Relaxed point defects in N7Mg3Li15 (P3m1)

Each is one defect in a periodic cell, named by the atoms that it adds and removes. Nearby atoms may have rearranged, and its site needn't be the most stable one. Unless it was free, the lattice is the bulk crystal's, which may come from another functional.

One interstitial N atom (Li105Mg21N50, charge +3), relaxed in r2SCAN:
176
Lattice="-7.0546 -6.1095 0 -8.8182 3.0547 0 0 0 -21.1854" pbc="T T T"
N -7.068 -6.102 -21.162
Mg -7.059 -4.041 -20.879
Mg -5.313 -0.966 -20.76
Mg -10.607 -4.098 -20.747
Mg -12.311 -1.051 -20.735
Mg -8.815 -0.957 -20.743
Mg -1.823 -1.027 -20.732
Mg -7.015 2.055 -20.745
Mg -9.02 -2.918 -19.056
Mg -12.323 -3.07 -18.995
Mg -5.075 -2.911 -19.047
Mg -10.6 -0.011 -18.98
Mg -7.051 0.023 -19.009
Mg -3.551 0.004 -19
Mg -8.836 2.755 -19.015
N -7.041 -3.644 -18.671
N -10.576 -4.091 -18.478
N -12.342 -1.048 -18.467
N -8.813 -0.979 -18.463
N -5.306 -0.973 -18.474
N -1.824 -1.049 -18.462
N -7.019 2.027 -18.472
N -7.057 -4.613 -17.907
Li -5.29 1.017 -17.48
Li -8.959 -5.217 -17.399
Li -13.969 -2.152 -17.393
Li -10.658 -2.003 -17.423
Li -3.455 -1.978 -17.422
Li -7.037 -1.871 -17.434
Li -8.821 0.882 -17.405
Li -10.61 -4.046 -16.336
Li -8.852 -1.076 -16.291
Li -1.721 -1.067 -16.282
Li -12.351 -0.97 -16.305
Li -5.246 -1 -16.331
Li -7.061 1.958 -16.323
Li -7.043 -4.077 -15.992
N -5.29 1.011 -15.458
N -8.8 -5.098 -15.418
N -7.062 -2.068 -15.441
N -14.11 -2.024 -15.41
N -10.6 -2.039 -15.44
N -3.504 -2.027 -15.438
N -8.811 0.987 -15.435
Mg -12.352 -3.061 -14.824
Mg -8.868 -3.049 -14.784
Mg -5.251 -3.014 -14.785
Mg -10.579 -0.014 -14.802
Mg -7.049 -0.029 -14.821
Mg -3.526 0.003 -14.819
Mg -8.797 2.993 -14.778
Li -5.296 1.014 -13.453
Li -8.793 -5.099 -13.426
Li -7.066 -2.058 -13.438
Li -14.114 -2.019 -13.425
Li -10.621 -2.032 -13.428
Li -3.488 -2.013 -13.43
Li -8.805 0.962 -13.429
Li -10.583 -4.079 -12.522
Li -7.052 -4.074 -12.497
N -12.351 -3.055 -12.533
N -8.825 -3.063 -12.527
N -5.291 -3.049 -12.526
Li -12.352 -1.011 -12.5
Li -8.821 -1.037 -12.495
Li -5.287 -1.02 -12.523
Li -1.746 -1.022 -12.499
N -10.582 -0.006 -12.525
N -7.055 -0.013 -12.532
N -3.52 -0.001 -12.534
Li -7.053 2.03 -12.52
N -8.812 3.049 -12.522
Li -8.829 -5.089 -11.359
Li -14.109 -2.058 -11.359
Li -10.582 -2.047 -11.36
Li -7.036 -2.027 -11.366
Li -3.533 -2.039 -11.361
Li -8.811 1.018 -11.359
Li -5.291 1.012 -11.374
Li -12.349 -3.067 -10.444
Li -8.809 -3.053 -10.443
Li -5.293 -3.065 -10.442
Li -10.582 -0.005 -10.445
Li -7.05 -0.002 -10.444
Li -3.531 -0.002 -10.444
Li -0.007 -0.003 -10.437
N -8.814 -5.095 -9.364
Li -10.579 -4.072 -9.35
N -14.105 -2.04 -9.364
N -10.576 -2.039 -9.365
N -7.05 -2.04 -9.367
N -3.523 -2.039 -9.365
N -8.814 1.016 -9.363
N -5.287 1.016 -9.374
Li -7.053 -4.073 -9.344
Li -12.343 -1.018 -9.349
Li -8.816 -1.016 -9.348
Li -5.289 -1.019 -9.348
Li -1.763 -1.019 -9.346
Li -7.055 2.037 -9.346
Li -7.055 -6.107 -8.274
Li -8.821 -3.053 -8.28
Li -5.29 -3.052 -8.279
Li -12.345 -3.05 -8.283
Li -10.582 0.002 -8.28
Li -7.057 0.002 -8.283
Li -3.526 0.002 -8.282
Li -8.819 -5.087 -7.312
Li -14.103 -2.032 -7.312
Li -10.581 -2.033 -7.315
Li -7.053 -2.031 -7.316
Li -3.523 -2.032 -7.315
Li -8.815 1.019 -7.313
Li -5.288 1.023 -7.323
N -7.059 -6.101 -6.232
Li -10.582 -4.071 -6.235
Li -7.056 -4.072 -6.237
N -12.35 -3.048 -6.246
N -8.822 -3.046 -6.239
N -5.295 -3.047 -6.238
Li -12.348 -1.018 -6.233
Li -8.818 -1.016 -6.236
Li -5.292 -1.018 -6.239
Li -1.765 -1.016 -6.234
N -10.586 0.007 -6.236
N -7.059 0.007 -6.247
N -3.531 0.007 -6.245
Li -7.057 2.038 -6.237
Li -10.575 -2.021 -5.154
Li -7.051 -2.032 -5.153
Li -3.525 -2.032 -5.153
Li -8.821 1.03 -5.15
Li -5.29 1.026 -5.164
Li -8.812 -5.081 -5.146
Li -14.117 -2.029 -5.146
Li -12.337 -3.053 -4.214
Li -8.824 -3.034 -4.2
Li -5.284 -3.045 -4.198
Li -10.584 0.008 -4.195
Li -7.054 0.012 -4.213
Li -3.537 0.002 -4.21
Li -0.012 -0.003 -4.185
N -8.809 -5.09 -3.094
Li -10.573 -4.076 -3.112
Li -7.056 -4.064 -3.126
N -14.108 -2.021 -3.095
N -10.576 -2.036 -3.107
N -7.058 -2.034 -3.107
N -3.533 -2.03 -3.103
Li -12.345 -1.005 -3.101
Li -8.818 -1.006 -3.101
Li -5.308 -1.008 -3.113
Li -1.764 -1.01 -3.096
N -8.813 1.034 -3.099
N -5.291 1.027 -3.127
Li -7.051 2.066 -3.118
Li -8.811 -3.067 -2.062
Li -5.316 -3.054 -2.059
Li -12.312 -3.049 -2.082
Li -3.554 -0.031 -2.076
Li -7.077 0.064 -2.083
Li -7.055 -6.083 -2.036
Li -10.582 0.004 -2.049
Li -7.076 -1.943 -1.058
Li -5.292 1.038 -1.065
Li -8.879 -5.13 -1.034
Li -14.043 -2.051 -1.039
Li -3.54 -2.052 -1.016
Li -10.565 -2.041 -1.02
Li -8.824 1.05 -1.013
N -12.332 -3.054 -0.069
N -7.064 0.031 -0.07
N -3.544 0.004 -0.068
N -8.841 -3.028 -0.034
N -5.266 -3.041 -0.024
N -10.586 0.007 -0.042

One interstitial N atom (Li105Mg21N50, charge -1), loosely relaxed in r2SCAN:
176
Lattice="-7.0546 -6.1095 0 -8.8182 3.0547 0 0 0 -21.1854" pbc="T T T"
N -7.015 -6.054 -21.179
N -12.304 -3.002 -21.162
N -5.26 -2.98 -21.157
N -10.561 0.071 -21.153
N -8.788 -3.004 -21.146
Mg -7.034 -4.018 -20.672
Mg -8.804 -0.956 -20.668
Mg -5.258 -0.931 -20.679
Mg -1.727 -0.949 -20.665
Mg -7.017 2.089 -20.65
Mg -10.547 -4.032 -20.634
Mg -12.311 -0.958 -20.636
Mg -8.785 -3.007 -18.954
Mg -5.272 -2.994 -18.964
Mg -7.033 0.038 -18.961
Mg -7.031 -6.059 -18.947
Mg -12.314 -3.015 -18.948
Mg -3.497 0.033 -18.939
Mg -10.549 0.056 -18.944
N -10.551 -4.036 -18.436
N -7.025 -4.025 -18.439
N -12.319 -0.97 -18.438
N -8.792 -0.97 -18.443
N -5.268 -0.964 -18.445
N -1.737 -0.968 -18.442
N -7.03 2.079 -18.446
Li -8.791 -5.05 -17.494
Li -14.087 -1.981 -17.499
Li -10.549 -1.995 -17.496
Li -7.032 -2.003 -17.489
Li -3.514 -2.01 -17.488
Li -8.79 1.062 -17.494
Li -5.273 1.051 -17.501
Li -10.564 -4.048 -16.381
Li -7.032 -4.043 -16.377
Li -12.323 -0.989 -16.378
Li -8.794 -0.986 -16.379
Li -5.275 -0.979 -16.378
Li -1.743 -0.985 -16.381
Li -7.034 2.07 -16.383
N -8.8 -5.068 -15.47
N -14.094 -2.01 -15.479
N -10.566 -2.013 -15.479
N -7.037 -2.012 -15.471
N -3.509 -2.013 -15.471
N -8.801 1.043 -15.469
N -5.273 1.042 -15.48
Mg -7.038 -6.087 -14.877
Mg -12.332 -3.031 -14.881
Mg -8.806 -3.033 -14.88
Mg -5.272 -3.03 -14.875
Mg -10.564 0.021 -14.881
Mg -7.039 0.025 -14.871
Mg -3.51 0.019 -14.876
Li -8.804 -5.08 -13.484
Li -14.091 -2.021 -13.497
Li -10.578 -2.03 -13.497
Li -7.051 -2.036 -13.488
Li -3.498 -2.028 -13.481
Li -8.811 1.045 -13.48
Li -5.271 1.053 -13.503
N -15.866 -3.052 -12.553
N -12.336 -3.052 -12.603
N -5.285 -3.054 -12.57
N -8.812 -3.042 -12.566
Li -12.339 -1.02 -12.55
Li -8.811 -1.002 -12.572
Li -5.283 -1.027 -12.596
N -10.577 0.005 -12.559
N -7.045 0.001 -12.568
N -3.523 0.002 -12.564
Li -7.039 2.032 -12.556
Li -10.566 -4.069 -12.546
Li -7.05 -4.063 -12.544
Li -1.762 -1.019 -12.535
Li -8.803 -5.128 -11.394
Li -14.14 -2.077 -11.425
Li -3.567 -2.069 -11.384
Li -10.549 -2.036 -11.42
Li -7.07 -2.007 -11.401
Li -5.262 0.923 -11.442
Li -8.817 1.016 -11.382
Li -12.333 -3.114 -10.555
Li -8.82 -3.067 -10.452
Li -5.356 -3.126 -10.475
Li -10.592 -0.029 -10.452
Li -7.038 0.037 -10.453
Li -3.504 -0.031 -10.438
Li -8.809 3.05 -10.417
N -14.143 -2.05 -9.456
N -10.573 -2.064 -9.451
N -5.291 0.949 -9.485
N -8.828 -5.173 -9.41
Li -10.58 -4.182 -9.374
N -7.069 -2.063 -9.412
N -3.539 -2.097 -9.384
Li -5.312 -1.066 -9.428
Li -12.385 -1.045 -9.415
Li -8.8 -1.042 -9.397
N -8.795 0.981 -9.379
Li -7.121 -4.103 -9.322
Li -1.754 -1.101 -9.333
Li -7.016 2.033 -9.328
Li -12.169 -3.017 -8.426
Li -5.378 -3.052 -8.315
Li -9.009 -3.023 -8.253
Li -10.584 -0.185 -8.258
Li -7.048 -0.03 -8.28
Li -3.555 -0.247 -8.25
Li -8.828 2.983 -8.248
Li -13.96 -2.09 -7.408
Li -5.219 1.085 -7.417
Li -8.905 -5.172 -7.342
Li -7.219 -2.04 -7.288
Li -8.854 0.902 -7.294
Li -3.519 -2.383 -7.23
Li -10.693 -2.054 -6.976
N -12.282 -3.217 -6.553
Li -7.102 -4.086 -6.453
Li -5.317 -1.153 -6.453
N -8.815 -3.129 -6.273
N -5.386 -3.115 -6.318
N -3.569 -0.086 -6.256
Li -7.009 2.009 -6.282
Li -10.581 -4.116 -6.229
Li -1.82 -1.068 -6.234
N -10.646 -0.054 -6.176
N -7.086 -0.066 -6.243
N -8.894 2.986 -6.246
Li -8.902 -1.111 -6.043
Li -12.644 -1.285 -5.871
Li -5.236 0.558 -5.268
Li -8.752 -4.939 -5.173
Li -14.634 -2.074 -5.177
Li -8.731 1.044 -5.185
Li -6.906 -2.125 -5.099
Li -3.556 -2.003 -5.119
Li -12.411 -3.608 -4.616
Li -11.072 -1.881 -4.612
Li -5.089 -3.318 -4.164
Li -8.894 -2.889 -4.18
Li -7.059 0.025 -4.16
Li -0.372 -0.172 -4.13
Li -3.37 0.029 -4.141
Li -10.529 0.238 -4.118
N -13.23 -2.128 -4.021
Li -5.265 -1.062 -3.179
N -5.244 0.991 -3.164
Li -7.021 2.253 -3.216
N -8.801 -5.09 -3.106
Li -7.134 -3.952 -3.052
N -3.495 -1.979 -3.053
N -7.056 -1.948 -3.051
N -8.795 1.132 -3.112
Li -10.512 -4.034 -3.009
Li -8.741 -0.901 -3.038
Li -12.255 -0.921 -2.917
N -10.371 -1.946 -2.837
N -14.152 -1.823 -2.806
Li -1.794 -0.997 -2.779
Li -12.31 -2.906 -2.367
Li -6.921 0.094 -2.051
Li -6.945 -5.983 -2.001
Li -5.31 -2.961 -1.985
Li -8.796 -2.852 -1.963
Li -3.67 -0.001 -2.019
Li -10.448 -0.089 -1.932
Li -8.841 -5.023 -1.011
Li -3.48 -2.019 -0.953
Li -8.722 1.111 -0.989
Li -5.274 1.219 -1.008
Li -10.605 -2.075 -0.889
Li -13.986 -1.994 -0.865
Li -7.029 -1.932 -0.944
N -7.031 0.064 -0.019
N -3.491 0.063 -0.011

One interstitial N atom (Li105Mg21N50, charge -3), loosely relaxed in r2SCAN:
176
Lattice="-7.0546 -6.1095 0 -8.8182 3.0547 0 0 0 -21.1854" pbc="T T T"
Mg -10.582 -4.081 -20.666
Mg -7.055 -4.079 -20.67
Mg -12.345 -1.023 -20.669
Mg -8.824 -1.018 -20.681
Mg -5.3 -1.021 -20.676
Mg -1.753 -1.023 -20.67
Mg -7.055 2.035 -20.677
Mg -15.866 -3.054 -18.959
Mg -12.345 -3.069 -18.961
Mg -8.834 -3.064 -18.953
Mg -5.291 -3.066 -18.965
Mg -10.589 -0.009 -18.966
Mg -7.055 -0.018 -18.975
Mg -3.53 -0.02 -18.958
N -10.587 -4.091 -18.49
N -7.062 -4.074 -18.496
N -12.348 -1.033 -18.492
N -8.83 -1.022 -18.511
N -5.293 -1.033 -18.505
N -1.76 -1.024 -18.494
N -7.053 2.021 -18.506
Li -8.829 -5.104 -17.495
Li -3.518 -2.068 -17.489
Li -14.093 -2.027 -17.493
Li -10.605 -2.041 -17.481
Li -7.073 -2.035 -17.53
Li -8.811 1.016 -17.515
Li -5.292 1.001 -17.516
Li -10.59 -4.098 -16.37
Li -7.08 -4.076 -16.388
Li -8.831 -1.023 -16.392
Li -5.293 -1.03 -16.398
Li -1.748 -1.028 -16.374
Li -7.048 2.043 -16.394
Li -12.341 -1.032 -16.314
N -7.109 -2.018 -15.59
N -8.787 1.042 -15.562
N -5.279 0.972 -15.562
N -8.82 -5.098 -15.511
N -14.102 -2.055 -15.535
N -3.528 -2.053 -15.53
N -10.589 -2.034 -15.514
Mg -15.85 -3.054 -14.879
Mg -12.333 -3.105 -14.858
Mg -8.837 -3.038 -14.883
Mg -5.347 -3.049 -14.898
Mg -10.55 0.024 -14.854
Mg -7.053 0 -14.943
Mg -3.537 -0.037 -14.882
Li -8.833 -5.103 -13.504
Li -7.061 -1.961 -13.535
Li -8.752 0.979 -13.501
Li -5.34 0.956 -13.495
Li -14.092 -2.069 -13.434
Li -10.539 -2.028 -13.398
Li -3.612 -2.048 -13.44
N -5.512 -2.967 -12.855
Li -7.126 -4.057 -12.753
N -12.325 -3.272 -12.78
N -10.412 0.115 -12.775
Li -10.57 -4.135 -12.688
Li -12.312 -1.029 -12.674
Li -1.731 -0.994 -12.71
N -7.076 -6.079 -12.622
N -8.844 -3.094 -12.638
N -7.054 -0.004 -12.609
N -3.49 -0.021 -12.616
Li -8.809 -1.049 -12.517
Li -5.266 -1.017 -12.498
Li -7.083 2.05 -12.539
Li -8.809 -5.109 -11.382
Li -5.349 -4.23 -11.376
Li -6.936 -2.159 -11.393
Li -8.983 0.999 -11.362
Li -5.259 1.205 -11.359
Li -2.968 -2.313 -11.305
Li -11.239 -2.443 -11.224
N -12.39 -0.984 -10.928
Li -13.099 -2.675 -10.573
Li -10.554 -0.672 -10.619
Li -15.736 -2.977 -10.495
Li -8.928 -2.981 -10.525
Li -3.568 -0.114 -10.468
Li -7.036 -0.01 -10.517
Li -4.718 -2.678 -10.298
Li -10.608 -4.095 -9.371
Li -7.042 -4.029 -9.361
Li -1.721 -1.008 -9.373
N -8.806 -5.075 -9.346
N -6.976 -2.004 -9.343
Li -8.742 -1.045 -9.274
N -8.809 0.968 -9.322
N -5.339 1.047 -9.319
N -10.362 -2.133 -9.154
Li -12.295 -1.072 -9.187
Li -5.299 -0.921 -9.183
Li -7.116 1.981 -9.238
N -14.303 -2.173 -9.072
N -3.519 -1.769 -9.069
Li -12.324 -3.098 -8.371
Li -10.575 0.071 -8.392
Li -7.087 -6.072 -8.257
Li -8.836 -3.112 -8.292
Li -7.071 0.018 -8.279
Li -5.311 -3.12 -8.218
Li -3.454 0.024 -8.232
Li -8.796 -5.075 -7.266
Li -10.545 -2.004 -7.278
Li -7.075 -2.041 -7.308
Li -8.854 1.023 -7.29
Li -5.284 1.045 -7.287
Li -14.095 -2.138 -7.213
Li -3.502 -2.014 -7.217
Li -7.025 -4.092 -6.21
Li -10.566 -4.044 -6.219
N -8.771 -3.07 -6.152
Li -12.343 -1.023 -6.235
Li -8.811 -1.021 -6.217
Li -5.277 -1.013 -6.234
Li -1.783 -1.009 -6.186
N -7.05 -0.011 -6.2
Li -7.064 2.014 -6.195
N -12.351 -3.067 -6.146
N -5.285 -3.05 -6.112
N -10.574 0.001 -6.143
N -3.525 0.052 -6.121
N -8.848 3.027 -6.126
Li -8.82 -5.083 -5.11
Li -7.033 -2.063 -5.144
Li -3.553 -2.065 -5.08
Li -14.094 -2.032 -5.081
Li -10.591 -2.03 -5.111
Li -8.846 1.022 -5.123
Li -5.248 1.017 -5.128
Li -12.338 -3.076 -4.152
Li -8.798 -3.046 -4.159
Li -7.049 -0.012 -4.188
Li -5.314 -3.057 -4.128
Li -10.577 -0.005 -4.148
Li -3.516 0.004 -4.142
Li -0.014 -0.007 -4.145
Li -10.578 -4.081 -3.065
Li -7.059 -4.084 -3.051
N -7.051 -2.044 -3.056
Li -12.348 -1.03 -3.066
Li -8.816 -1.025 -3.064
Li -5.29 -1.022 -3.065
Li -1.765 -1.029 -3.054
N -8.818 1.008 -3.051
N -5.291 1.012 -3.05
Li -7.06 2.025 -3.071
N -8.817 -5.101 -3.033
N -14.109 -2.046 -3.033
N -10.579 -2.045 -3.049
N -3.526 -2.046 -3.031
Li -12.356 -3.061 -2.014
Li -8.826 -3.067 -2.016
Li -5.279 -3.059 -2.004
Li -10.588 -0.012 -2.014
Li -7.054 -0.003 -2.034
Li -3.525 -0.008 -2.008
Li -8.814 3.048 -2.01
Li -8.815 -5.099 -0.967
Li -10.583 -2.051 -0.971
Li -14.113 -2.04 -0.964
Li -7.058 -2.039 -0.98
Li -3.52 -2.04 -0.963
Li -8.818 1.005 -0.976
Li -5.294 1.01 -0.975
N -12.342 -3.059 -0.023
N -8.818 -3.06 -0.021
N -5.29 -3.061 -0.022
N -10.588 -0.004 -0.026
N -7.058 -0.001 -0.038
N -3.525 -0.01 -0.019
N -8.815 3.05 -0.022

One interstitial N atom (Li105Mg21N50, charge -2, atomic moments summing to 0.8 μB), relaxed in r2SCAN:
176
Lattice="-7.0546 -6.1095 0 -8.8182 3.0547 0 0 0 -21.1854" pbc="T T T"
Mg -10.603 -4.096 -20.671
Mg -7.077 -4.088 -20.672
Mg -12.361 -1.033 -20.669
Mg -8.837 -1.037 -20.677
Mg -5.308 -1.036 -20.677
Mg -1.773 -1.035 -20.669
Mg -7.068 2.021 -20.677
Mg -12.364 -3.082 -18.957
Mg -8.845 -3.077 -18.958
Mg -5.312 -3.075 -18.959
Mg -10.608 -0.023 -18.957
Mg -7.078 -0.021 -18.964
Mg -3.55 -0.03 -18.957
Mg -8.837 3.036 -18.954
N -10.603 -4.101 -18.484
N -7.078 -4.093 -18.489
N -12.37 -1.046 -18.48
N -8.846 -1.037 -18.498
N -5.318 -1.041 -18.498
N -1.784 -1.04 -18.484
N -7.076 2.014 -18.496
Li -8.849 -5.124 -17.496
Li -10.625 -2.059 -17.483
Li -7.098 -2.053 -17.518
Li -3.557 -2.083 -17.487
Li -14.124 -2.049 -17.492
Li -8.843 0.994 -17.501
Li -5.319 0.986 -17.513
Li -10.616 -4.12 -16.378
Li -7.099 -4.098 -16.391
Li -8.862 -1.051 -16.387
Li -1.794 -1.06 -16.379
Li -5.33 -1.047 -16.397
Li -7.081 2.021 -16.393
Li -12.377 -1.054 -16.328
N -7.131 -2.047 -15.557
N -8.859 -5.126 -15.499
N -14.145 -2.082 -15.516
N -10.616 -2.063 -15.497
N -3.567 -2.075 -15.505
N -8.848 0.997 -15.524
N -5.324 0.952 -15.542
Mg -12.368 -3.125 -14.869
Mg -8.86 -3.077 -14.888
Mg -5.374 -3.077 -14.891
Mg -3.575 -0.052 -14.888
Mg -10.608 -0.014 -14.854
Mg -7.099 -0.024 -14.93
Mg -8.85 3.014 -14.892
Li -8.867 -5.155 -13.496
Li -14.172 -2.123 -13.47
Li -7.096 -1.988 -13.52
Li -8.818 0.948 -13.483
Li -5.379 0.949 -13.501
Li -10.575 -2.069 -13.442
Li -3.636 -2.066 -13.444
N -12.356 -3.26 -12.755
N -5.511 -3.009 -12.811
Li -10.598 -4.142 -12.68
Li -7.154 -4.08 -12.742
Li -12.402 -1.097 -12.707
N -10.524 0.036 -12.683
N -8.878 -3.113 -12.591
Li -1.784 -1.031 -12.634
N -7.101 -0.03 -12.593
N -3.537 -0.035 -12.581
N -0.059 -0.01 -12.62
Li -8.857 -1.083 -12.478
Li -5.302 -1.034 -12.508
Li -7.106 2.016 -12.546
Li -8.82 -5.066 -11.379
Li -5.352 -4.383 -11.376
Li -6.935 -2.166 -11.403
Li -8.934 0.998 -11.352
Li -5.208 1.151 -11.387
Li -10.963 -2.27 -11.26
Li -3.201 -2.237 -11.267
N -12.379 -0.996 -10.928
Li -12.866 -2.796 -10.728
Li -15.74 -2.966 -10.536
Li -8.861 -2.972 -10.465
Li -10.577 -0.431 -10.469
Li -7.008 -0.021 -10.52
Li -3.553 -0.084 -10.446
Li -4.897 -2.806 -10.216
Li -10.556 -4.072 -9.387
Li -7.016 -3.997 -9.362
Li -1.697 -1.004 -9.376
N -5.286 1.07 -9.351
N -8.763 -5.057 -9.349
N -6.94 -1.983 -9.348
Li -8.705 -1.013 -9.274
N -8.758 1.017 -9.318
Li -7.048 2.034 -9.308
N -14.189 -2.06 -9.232
N -10.338 -2.079 -9.157
Li -12.215 -0.991 -9.16
Li -5.26 -0.905 -9.21
N -3.493 -1.806 -9.114
Li -12.249 -3.065 -8.434
Li -7.037 -6.039 -8.328
Li -8.82 -3.075 -8.255
Li -7.027 0.064 -8.294
Li -5.294 -3.049 -8.16
Li -3.423 0.031 -8.235
Li -10.466 0.098 -8.246
Li -8.742 -5.074 -7.276
Li -14.046 -2.13 -7.282
Li -10.538 -2.017 -7.254
Li -7.058 -1.982 -7.297
Li -8.734 1.114 -7.274
Li -5.254 1.096 -7.302
Li -3.473 -1.977 -7.219
Li -6.998 -4.061 -6.22
Li -10.533 -4.035 -6.22
N -15.842 -3.049 -6.195
N -12.314 -3.037 -6.203
N -8.753 -3.043 -6.163
Li -12.314 -0.995 -6.212
Li -8.793 -0.989 -6.224
Li -5.256 -0.984 -6.224
Li -1.737 -0.99 -6.188
N -7.027 0.023 -6.219
Li -7.01 2.045 -6.155
N -5.258 -3.025 -6.134
N -10.552 0.029 -6.145
N -3.491 0.058 -6.144
Li -8.807 -5.057 -5.117
Li -7.025 -2.052 -5.135
Li -14.086 -1.991 -5.119
Li -10.55 -2.013 -5.102
Li -3.523 -2.037 -5.084
Li -8.829 1.012 -5.118
Li -5.213 1.019 -5.131
Li -15.855 -3.043 -4.171
Li -12.33 -3.05 -4.173
Li -8.777 -3.039 -4.151
Li -7.023 0.008 -4.186
Li -5.287 -3.037 -4.131
Li -10.569 0.012 -4.137
Li -3.487 0.016 -4.141
N -8.807 -5.095 -3.057
Li -10.574 -4.073 -3.066
Li -7.048 -4.078 -3.052
N -14.101 -2.04 -3.067
N -10.573 -2.037 -3.059
N -7.042 -2.038 -3.066
Li -12.342 -1.024 -3.06
Li -8.808 -1.018 -3.064
Li -5.282 -1.015 -3.061
Li -1.752 -1.022 -3.052
N -8.808 1.015 -3.066
N -5.281 1.018 -3.072
Li -7.049 2.032 -3.069
N -3.517 -2.039 -3.042
Li -12.352 -3.065 -2.025
Li -8.83 -3.066 -2.014
Li -5.287 -3.055 -2.005
Li -10.592 -0.015 -2.007
Li -7.061 -0.009 -2.031
Li -3.529 -0.014 -2.008
Li -8.82 3.043 -2.023
Li -8.821 -5.107 -0.972
Li -10.594 -2.055 -0.968
Li -14.118 -2.048 -0.973
Li -7.066 -2.046 -0.975
Li -3.528 -2.049 -0.96
Li -8.819 1.004 -0.975
Li -5.301 1.007 -0.976
N -12.359 -3.069 -0.027
N -8.84 -3.075 -0.024
N -5.309 -3.075 -0.021
N -10.597 -0.017 -0.021
N -7.07 -0.017 -0.032
N -3.539 -0.021 -0.021
N -8.83 3.039 -0.027
